Relaxed structures from a DFT study of Sn on Si's site in GeSi3 (P-4m2)

They can include metastable forms and reference structures, such as a clean host or a free molecule. Learned potentials proposed many of the starting structures, and made any amorphous part.

A periodic cell (Ge12Si35Sn), relaxed in r2SCAN:
48
Lattice="-3.8855 -7.7711 -5.4926 3.8855 -7.7711 5.4926 -7.7711 3.8855 5.4926" pbc="T T T"
Si -5.867 -5.839 -2.764
Si -1.964 -11.666 -1.432
Si -5.822 -7.769 -1.406
Si -5.809 -3.899 -1.433
Si -1.935 -7.909 -1.292
Si -1.934 -3.75 -1.293
Ge -0.029 -11.641 -0.037
Ge -7.768 -7.762 0.001
Ge -3.907 -7.792 0.041
Ge 0.029 -7.793 0.041
Ge -7.746 -3.905 -0.033
Ge -3.907 -3.862 0.039
Ge 0.03 -3.849 0.044
Si -0.141 -13.611 1.286
Si -7.618 -1.938 1.296
Si -3.91 -9.732 1.424
Si -0.006 -9.74 1.414
Si -7.761 -5.823 1.403
Si -3.878 -5.827 1.405
Si 0.009 -5.82 1.394
Si -3.867 -1.924 1.427
Si 0.018 -1.916 1.428
Si -1.953 -9.713 2.747
Si -5.821 -5.83 2.749
Si -1.927 -5.813 2.736
Sn -9.712 -1.945 2.742
Si -5.847 -9.723 2.759
Si 1.926 -9.694 2.751
Si -9.701 -5.85 2.755
Si -5.79 -1.93 2.766
Si -1.925 -1.939 2.759
Si -5.836 -11.662 4.09
Si -5.831 -7.775 4.084
Si -1.926 -7.754 4.06
Si 1.92 -7.765 4.057
Si -5.827 -3.888 4.086
Si -1.942 -3.883 4.088
Si -5.833 0.015 4.092
Ge -0.003 -7.769 5.495
Ge 3.854 -7.801 5.454
Ge -3.862 -7.744 5.459
Ge -3.887 -3.886 5.495
Ge -0.004 -3.885 5.497
Si -3.904 -5.829 6.896
Si -0.037 -5.829 6.892
Si -3.888 -1.94 6.886
Si -1.967 -5.824 8.24
Si -5.829 -1.942 8.23

A periodic cell (Ge12Si35Sn), relaxed in r2SCAN:
48
Lattice="-3.8855 -7.7711 -5.4926 3.8855 -7.7711 5.4926 -7.7711 3.8855 5.4926" pbc="T T T"
Si -5.984 -5.831 -2.644
Si -1.968 -11.637 -1.448
Si -5.848 -7.793 -1.375
Si -1.908 -7.784 -1.374
Si -5.857 -3.867 -1.375
Si -1.909 -3.859 -1.371
Ge -3.881 -11.653 0.001
Ge -3.878 -7.765 -0.002
Ge -7.79 -3.87 0.031
Ge -3.878 -3.88 -0.008
Sn -0.004 -13.599 1.397
Si -3.891 -9.71 1.394
Si -0.013 -9.703 1.391
Si -7.76 -5.829 1.402
Si -3.867 -5.818 1.388
Si 0 -5.83 1.408
Si 0.016 -1.954 1.393
Si -7.729 -1.93 1.42
Si -3.863 -1.948 1.399
Si -5.832 -9.714 2.741
Si -1.953 -9.719 2.743
Si -9.709 -5.804 2.732
Si -5.803 -5.811 2.726
Si -1.925 -1.938 2.741
Si -1.939 -5.828 2.752
Si 1.933 -5.836 2.751
Si -5.791 -1.942 2.751
Si -9.574 -1.932 2.857
Si -5.805 -11.676 4.049
Si -5.802 -7.752 4.048
Si 1.915 -7.805 4.041
Si -1.94 -7.778 4.084
Si -5.818 -3.885 4.085
Si -1.934 -3.881 4.082
Si -5.82 -0.002 4.088
Ge -7.775 -7.643 5.374
Ge -3.885 -7.774 5.493
Ge 0.007 -7.787 5.488
Ge -7.747 -3.881 5.519
Ge -3.878 -3.886 5.49
Ge -7.746 -0.003 5.522
Ge -3.895 -0.016 5.521
Si -3.901 -5.831 6.882
Si -0.041 -5.841 6.873
Si -3.899 -1.958 6.904
Si -5.846 -5.854 8.212
Si -1.96 -5.846 8.216
Ge -3.893 -4.013 10.867

A periodic cell (Ge24Si71Sn), relaxed in r2SCAN:
96
Lattice="7.7711 0 -10.9852 3.8855 11.6566 -5.4926 7.7711 3.8855 10.9852" pbc="T T T"
Si 9.714 7.777 -12.393
Si 9.687 11.642 -12.361
Si 13.617 11.635 -12.364
Ge 11.655 7.777 -10.989
Ge 7.755 11.648 -10.963
Ge 11.653 11.659 -10.986
Sn 7.77 1.944 -9.586
Si 11.648 5.833 -9.586
Si 7.77 5.869 -9.585
Si 7.77 9.711 -9.58
Si 11.657 9.715 -9.582
Si 15.529 13.588 -9.597
Si 9.712 5.828 -8.24
Si 9.714 9.716 -8.238
Si 13.599 9.713 -8.236
Si 9.858 1.943 -8.143
Si 5.799 3.902 -6.867
Si 9.735 3.904 -6.865
Si 5.825 7.765 -6.902
Si 9.709 7.77 -6.898
Si 13.592 7.771 -6.895
Si 5.843 11.635 -6.926
Si 9.705 11.661 -6.9
Si 13.596 11.659 -6.9
Ge 3.868 3.893 -5.467
Ge 7.766 3.88 -5.493
Ge 11.669 3.904 -5.468
Ge 7.765 7.765 -5.496
Ge 11.65 7.771 -5.494
Ge 7.765 11.654 -5.491
Ge 11.649 11.664 -5.504
Ge 15.539 11.653 -5.498
Si 3.878 1.942 -4.085
Si 7.764 1.941 -4.087
Si 3.885 5.83 -4.085
Si 7.773 5.824 -4.09
Si 11.667 5.841 -4.072
Si 3.884 9.676 -4.096
Si 7.772 9.707 -4.094
Si 11.641 9.724 -4.109
Si 15.535 9.714 -4.093
Si 11.68 13.601 -4.094
Si 15.544 13.594 -4.092
Si 5.828 9.715 -2.755
Si 13.577 9.731 -2.771
Si 17.483 13.604 -2.75
Si 5.82 1.946 -2.747
Si 9.71 1.944 -2.75
Si 5.83 5.829 -2.746
Si 9.715 5.83 -2.743
Si 13.609 5.837 -2.739
Si 9.711 9.716 -2.748
Si 9.749 13.599 -2.747
Si 13.61 13.603 -2.744
Si 1.959 3.91 -1.431
Si 5.824 3.887 -1.403
Si 9.714 3.885 -1.404
Si 13.576 3.866 -1.433
Si 5.827 7.774 -1.408
Si 9.711 7.773 -1.403
Si 13.578 7.8 -1.429
Si 9.715 11.655 -1.403
Si 13.598 11.659 -1.407
Ge 15.539 7.912 -0.097
Ge 3.882 3.888 0.003
Ge 7.769 3.886 -0.003
Ge 11.655 3.882 0.003
Ge 7.766 7.77 -0.001
Ge 11.653 7.774 0.003
Ge 7.779 11.631 0.014
Ge 11.656 11.655 -0.002
Ge 15.544 11.681 -0.007
Si 3.935 1.942 1.404
Si 7.74 5.827 1.399
Si 11.602 5.828 1.404
Si 7.778 9.699 1.418
Si 11.65 9.715 1.405
Si 11.65 13.596 1.401
Si 5.809 5.828 2.749
Si 9.671 5.827 2.744
Si 13.594 9.709 2.741
Si 9.692 13.586 2.725
Si 13.605 13.583 2.73
Si 13.452 5.83 2.839
Si 9.715 9.706 2.759
Si 5.826 3.885 4.092
Si 9.711 3.888 4.092
Si 9.711 7.764 4.096
Si 9.712 11.655 4.087
Ge 11.653 15.409 5.394
Ge 7.769 3.883 5.492
Ge 7.765 7.772 5.491
Ge 11.658 11.632 5.487
Si 7.771 5.828 6.892
Si 9.707 5.831 8.241
Si 9.719 9.732 8.223

A periodic cell (Ge12Si35Sn), relaxed in HSE06:
48
Lattice="-3.8855 -7.7711 -5.4926 3.8855 -7.7711 5.4926 -7.7711 3.8855 5.4926" pbc="T T T"
Si -5.984 -5.831 -2.644
Si -1.968 -11.637 -1.448
Si -5.848 -7.793 -1.375
Si -1.908 -7.784 -1.374
Si -5.857 -3.867 -1.375
Si -1.909 -3.859 -1.371
Ge -3.881 -11.653 0.001
Ge -3.878 -7.765 -0.002
Ge -7.79 -3.87 0.031
Ge -3.878 -3.88 -0.008
Sn -0.004 -13.599 1.397
Si -3.891 -9.71 1.394
Si -0.013 -9.703 1.391
Si -7.76 -5.829 1.402
Si -3.867 -5.818 1.388
Si 0 -5.83 1.408
Si 0.016 -1.954 1.393
Si -7.729 -1.93 1.42
Si -3.863 -1.948 1.399
Si -5.832 -9.714 2.741
Si -1.953 -9.719 2.743
Si -9.709 -5.804 2.732
Si -5.803 -5.811 2.726
Si -1.925 -1.938 2.741
Si -1.939 -5.828 2.752
Si 1.933 -5.836 2.751
Si -5.791 -1.942 2.751
Si -9.574 -1.932 2.857
Si -5.805 -11.676 4.049
Si -5.802 -7.752 4.048
Si 1.915 -7.805 4.041
Si -1.94 -7.778 4.084
Si -5.818 -3.885 4.085
Si -1.934 -3.881 4.082
Si -5.82 -0.002 4.088
Ge -7.775 -7.643 5.374
Ge -3.885 -7.774 5.493
Ge 0.007 -7.787 5.488
Ge -7.747 -3.881 5.519
Ge -3.878 -3.886 5.49
Ge -7.746 -0.003 5.522
Ge -3.895 -0.016 5.521
Si -3.901 -5.831 6.882
Si -0.041 -5.841 6.873
Si -3.899 -1.958 6.904
Si -5.846 -5.854 8.212
Si -1.96 -5.846 8.216
Ge -3.893 -4.013 10.867

A periodic cell (Ge12Si35Sn), relaxed in DD-RSH-CAM:
48
Lattice="-3.8855 -7.7711 -5.4926 3.8855 -7.7711 5.4926 -7.7711 3.8855 5.4926" pbc="T T T"
Si -5.984 -5.831 -2.644
Si -1.968 -11.637 -1.448
Si -5.848 -7.793 -1.375
Si -1.908 -7.784 -1.374
Si -5.857 -3.867 -1.375
Si -1.909 -3.859 -1.371
Ge -3.881 -11.653 0.001
Ge -3.878 -7.765 -0.002
Ge -7.79 -3.87 0.031
Ge -3.878 -3.88 -0.008
Sn -0.004 -13.599 1.397
Si -3.891 -9.71 1.394
Si -0.013 -9.703 1.391
Si -7.76 -5.829 1.402
Si -3.867 -5.818 1.388
Si 0 -5.83 1.408
Si 0.016 -1.954 1.393
Si -7.729 -1.93 1.42
Si -3.863 -1.948 1.399
Si -5.832 -9.714 2.741
Si -1.953 -9.719 2.743
Si -9.709 -5.804 2.732
Si -5.803 -5.811 2.726
Si -1.925 -1.938 2.741
Si -1.939 -5.828 2.752
Si 1.933 -5.836 2.751
Si -5.791 -1.942 2.751
Si -9.574 -1.932 2.857
Si -5.805 -11.676 4.049
Si -5.802 -7.752 4.048
Si 1.915 -7.805 4.041
Si -1.94 -7.778 4.084
Si -5.818 -3.885 4.085
Si -1.934 -3.881 4.082
Si -5.82 -0.002 4.088
Ge -7.775 -7.643 5.374
Ge -3.885 -7.774 5.493
Ge 0.007 -7.787 5.488
Ge -7.747 -3.881 5.519
Ge -3.878 -3.886 5.49
Ge -7.746 -0.003 5.522
Ge -3.895 -0.016 5.521
Si -3.901 -5.831 6.882
Si -0.041 -5.841 6.873
Si -3.899 -1.958 6.904
Si -5.846 -5.854 8.212
Si -1.96 -5.846 8.216
Ge -3.893 -4.013 10.867
